Relaxed surfaces of SnMg2Ir (F-43m)

Miller indices refer to the conventional cell with roughly a = 6.5 Å. A slab's termination, or an adsorbate's site, needn't be the most stable one. Unless it was free, the lattice is the bulk crystal's, which may come from another functional.

A (311) slab (14 Ir, 28 Mg and 14 Sn atoms), relaxed in r2SCAN with the first 22 atoms held:
56
Lattice="7.9846 0 0 2.6615 8.8273 0 0 0 28.0797" pbc="T T F"
Sn 0 0 11.583
Sn 1.331 4.414 11.583
Ir 5.323 0.802 12.074
Ir 6.654 5.216 12.074
Mg 2.662 1.605 12.566
Mg 3.992 6.019 12.566
Mg 7.985 2.407 13.057
Mg 9.315 6.821 13.057
Sn 5.323 3.21 13.548
Sn 6.654 7.624 13.548
Ir 2.662 4.012 14.04
Ir 3.992 8.426 14.04
Mg 6.654 0.401 14.531
Mg 7.985 4.815 14.531
Mg 3.992 1.204 15.023
Mg 5.323 5.617 15.023
Sn 1.331 2.006 15.514
Sn 2.662 6.42 15.514
Ir 6.654 2.809 16.006
Ir 7.985 7.222 16.006
Mg 3.992 3.611 16.497
Mg 5.323 8.025 16.497
Mg 4.23 5.924 7.189
Mg 7.08 5.093 7.42
Sn 9.272 6.947 7.73
Sn 3.291 1.419 7.752
Sn 7.784 2.334 7.765
Ir 5.099 3.396 8.29
Ir 6.374 7.581 8.276
Mg 2.211 4.152 8.633
Mg 3.647 8.512 8.615
Mg 5.764 0.637 9.164
Sn 5.192 5.645 9.856
Ir 1.346 1.994 10.257
Ir 2.594 6.459 10.31
Mg 6.83 3.097 10.431
Mg 7.94 6.827 10.38
Mg 3.983 2.777 10.533
Mg 5.784 8.69 10.551
Sn 6.521 5.017 17.542
Mg 9.4 5.052 17.521
Mg 10.308 8.227 17.493
Sn 5.345 1.066 17.56
Ir 2.72 1.595 17.742
Ir 3.954 6.019 17.903
Mg 8.095 2.379 18.218
Mg 7.778 7.292 18.849
Sn 3.021 3.764 19.592
Sn 4.27 8.492 19.558
Ir 6.852 0.471 19.736
Ir 8.112 4.654 19.737
Mg 4.102 0.94 20.233
Mg 5.545 5.815 20.175
Mg 2.12 6.555 20.195
Mg 6.146 2.972 20.463
Mg 0.874 2.196 20.937

A (311) slab (7 Ir, 14 Mg and 7 Sn atoms), relaxed in r2SCAN with the first 10 atoms held:
28
Lattice="4.6099 0 0 -2.305 7.6447 0 0 0 27.5883" pbc="T T F"
Mg 0 6.95 11.583
Sn 0 4.17 12.074
Ir 0 1.39 12.566
Mg 2.305 6.255 13.057
Mg 2.305 3.475 13.548
Sn 2.305 0.695 14.04
Ir 0 5.56 14.531
Mg 0 2.78 15.023
Mg 0 0 15.514
Sn 2.305 4.865 16.006
Mg 0 1.567 7.225
Mg 2.305 6.407 7.378
Sn 2.305 3.515 8.027
Ir 2.305 0.633 8.61
Mg 0 5.582 9.08
Mg 0 2.793 9.683
Sn 2.305 7.584 10.053
Ir 2.305 4.846 10.694
Mg 2.305 2.06 11.064
Ir 2.305 2.091 16.335
Mg 0 7.134 17.121
Mg 0 4.282 17.657
Sn 0 1.368 18.033
Ir 2.305 6.253 18.249
Ir 0 3.159 19.911
Sn 0 6.105 19.936
Mg 2.305 1.522 20.131
Mg 2.305 4.386 20.261
